Relaxed crystal structures

KMnF4 (C2/c), relaxed in r2SCAN:
{"group": "I2/a", "cell": {"a": 12.298, "b": 5.064, "c": 5.825, "beta": 101.53}, "sites": [["K", "4e", 0.25, 0.5268, 0], ["Mn", "4a", 0, 0, 0], ["F", "8f", 0.1478, 0.0813, 0.0657], ["F", "8f", 0.9662, 0.2907, 0.1708]]}

KMnOF2 (I4/mcm), relaxed in r2SCAN:
{"group": "I4/mcm", "cell": {"a": 5.922, "c": 7.294}, "sites": [["K", "4a", 0, 0, 0.25], ["Mn", "4d", 0, 0.5, 0], ["O", "4b", 0, 0.5, 0.25], ["F", "8h", 0.232, 0.732, 0]]}

KZnMnF6 (Fddd), relaxed in r2SCAN:
{"group": "Fddd", "origin": 2, "cell": {"a": 11.2, "b": 11.216, "c": 15.834}, "sites": [["K", "16f", 0.125, 0.3654, 0.125], ["Zn", "16g", 0.125, 0.125, 0.0003], ["Mn", "16g", 0.125, 0.125, 0.5004], ["F", "8a", 0.125, 0.125, 0.125], ["F", "8b", 0.125, 0.125, 0.625], ["F", "16c", 0, 0, 0], ["F", "16d", 0.5, 0.5, 0.5], ["F", "16g", 0.125, 0.125, 0.3776], ["F", "32h", 0.0085, 0.0081, 0.7471]]}

KCoF3 (I4/mcm), relaxed in r2SCAN:
{"group": "I4/mcm", "cell": {"a": 5.761, "c": 7.989}, "sites": [["K", "4a", 0, 0, 0.25], ["Co", "4d", 0, 0.5, 0], ["F", "4b", 0, 0.5, 0.25], ["F", "8h", 0.2429, 0.7429, 0]]}

KCuFeF6 (Cc), relaxed in r2SCAN:
{"group": "Cc", "cell": {"a": 9.778, "b": 10.608, "c": 6.922, "beta": 129.97}, "sites": [["K", "4a", 0, 0.1642, 0], ["Cu", "4a", 0.0689, 0.5, 0.3721], ["Fe", "4a", 0.3174, 0.2488, 0.8705], ["F", "4a", 0.0676, 0.2009, 0.6323], ["F", "4a", 0.073, 0.4242, 0.1263], ["F", "4a", 0.2666, 0.3947, 0.9906], ["F", "4a", 0.2952, 0.3518, 0.6299], ["F", "4a", 0.3401, 0.1546, 0.1249], ["F", "4a", 0.3788, 0.1077, 0.7682]]}

KCuFeF6 (Cc), relaxed in HSE06:
{"group": "Cc", "cell": {"a": 9.791, "b": 10.802, "c": 7.002, "beta": 129.88}, "sites": [["K", "4a", 0, 0.1678, 0], ["Cu", "4a", 0.0714, 0.499, 0.3766], ["Fe", "4a", 0.3201, 0.2494, 0.8736], ["F", "4a", 0.0702, 0.2001, 0.6339], ["F", "4a", 0.0755, 0.4291, 0.1298], ["F", "4a", 0.2614, 0.3906, 0.9844], ["F", "4a", 0.3003, 0.3513, 0.6379], ["F", "4a", 0.3411, 0.1567, 0.1234], ["F", "4a", 0.3843, 0.1111, 0.7749]]}

KAgBeF5 (C2/c), relaxed in r2SCAN:
{"group": "C2/c", "cell": {"a": 6.88, "b": 9.86, "c": 7.512, "beta": 115.98}, "sites": [["K", "4e", 0, 0.3368, 0.25], ["Ag", "4a", 0, 0, 0], ["Be", "4e", 0, 0.6774, 0.25], ["F", "4e", 0, 0.0771, 0.25], ["F", "8f", 0.6744, 0.0765, 0.4054], ["F", "8f", 0.9037, 0.2381, 0.8631]]}

KBeMnF6 (C2/c), relaxed in r2SCAN:
{"group": "C2/c", "cell": {"a": 7.982, "b": 7.415, "c": 11.01, "beta": 130.8}, "sites": [["K", "4b", 0, 0.5, 0], ["Mn", "4a", 0, 0, 0], ["Be", "4e", 0, 0.7255, 0.25], ["F", "8f", 0.3104, 0.0993, 0.1158], ["F", "8f", 0.0897, 0.8397, 0.1858], ["F", "8f", 0.9556, 0.1794, 0.0826]]}

KBePdF5 (C2/c), relaxed in r2SCAN:
{"group": "C2/c", "cell": {"a": 6.954, "b": 9.399, "c": 7.669, "beta": 115.54}, "sites": [["K", "4e", 0, 0.3475, 0.25], ["Pd", "4a", 0, 0, 0], ["Be", "4e", 0, 0.6936, 0.25], ["F", "4e", 0, 0.0841, 0.25], ["F", "8f", 0.6733, 0.0932, 0.3998], ["F", "8f", 0.9038, 0.2127, 0.861]]}

KFeF3 (I4/mcm), relaxed in r2SCAN:
{"group": "I4/mcm", "cell": {"a": 5.766, "c": 8.333}, "sites": [["K", "4a", 0, 0, 0.25], ["Fe", "4d", 0, 0.5, 0], ["F", "4b", 0, 0.5, 0.25], ["F", "8h", 0.2421, 0.7421, 0]]}

KBeMnF6 (C2/c), relaxed in HSE06:
{"group": "C2/c", "cell": {"a": 8.064, "b": 7.451, "c": 11.15, "beta": 130.5}, "sites": [["K", "4b", 0, 0.5, 0], ["Mn", "4a", 0, 0, 0], ["Be", "4e", 0, 0.7222, 0.25], ["F", "8f", 0.3105, 0.0961, 0.1205], ["F", "8f", 0.0787, 0.8372, 0.1799], ["F", "8f", 0.9548, 0.1791, 0.0793]]}
